Relaxed surfaces of MoB (I41/amd)

Miller indices refer to the conventional cell with roughly a = 3.1 Å, c = 17.0 Å. A slab's termination, or an adsorbate's site, needn't be the most stable one. Unless it was free, the lattice is the bulk crystal's, which may come from another functional.

A (001) slab with O added as an adsorbate (B16Mo16O), relaxed in RPBE with the first 16 atoms held:
33
Lattice="6.2762 0 0 0 6.2762 0 0 0 22.0882" pbc="T T F"
B 0 2.354 6.3
B 3.138 2.354 6.3
B 0 5.492 6.3
B 3.138 5.492 6.3
Mo 1.569 0.785 6.701
Mo 4.707 0.785 6.701
Mo 1.569 3.923 6.701
Mo 4.707 3.923 6.701
Mo 0 2.354 8.583
Mo 3.138 2.354 8.583
Mo 0 5.492 8.583
Mo 3.138 5.492 8.583
B 1.569 0.785 9.255
B 4.707 0.785 9.255
B 1.569 3.923 9.255
B 4.707 3.923 9.255
B 1.569 2.356 10.327
B 4.708 2.353 10.327
B 1.569 5.489 10.327
B 4.708 5.493 10.327
Mo 3.137 0.785 10.979
Mo 3.127 3.923 10.988
Mo 6.275 3.923 11.015
Mo 0.013 0.785 11.063
Mo 4.665 2.381 12.845
Mo 4.665 5.464 12.845
Mo 1.563 2.348 12.881
Mo 1.563 5.497 12.881
B 3.155 0.785 13.22
B 3.094 3.923 13.269
B 6.236 3.923 13.325
B 6.173 0.785 13.562
O 0.869 0.785 14.494

A (001) slab with O added as an adsorbate (B16Mo16O), relaxed in RPBE with the first 16 atoms held:
33
Lattice="6.2762 0 0 0 6.2762 0 0 0 22.0882" pbc="T T F"
B 0 2.354 6.3
B 3.138 2.354 6.3
B 0 5.492 6.3
B 3.138 5.492 6.3
Mo 1.569 0.785 6.701
Mo 4.707 0.785 6.701
Mo 1.569 3.923 6.701
Mo 4.707 3.923 6.701
Mo 0 2.354 8.583
Mo 3.138 2.354 8.583
Mo 0 5.492 8.583
Mo 3.138 5.492 8.583
B 1.569 0.785 9.255
B 4.707 0.785 9.255
B 1.569 3.923 9.255
B 4.707 3.923 9.255
B 1.567 2.351 10.323
B 4.709 2.351 10.323
B 1.567 5.495 10.323
B 4.709 5.495 10.323
Mo 3.138 0.785 10.99
Mo 0 3.923 10.998
Mo 3.138 3.923 11.004
Mo 0 0.785 11.081
Mo 1.599 2.38 12.828
Mo 4.677 2.38 12.828
Mo 1.599 5.465 12.828
Mo 4.677 5.465 12.828
B 3.138 0.785 13.264
B 0 3.923 13.26
B 3.138 3.923 13.263
B 0 0.785 13.622
O 0 0.785 14.909
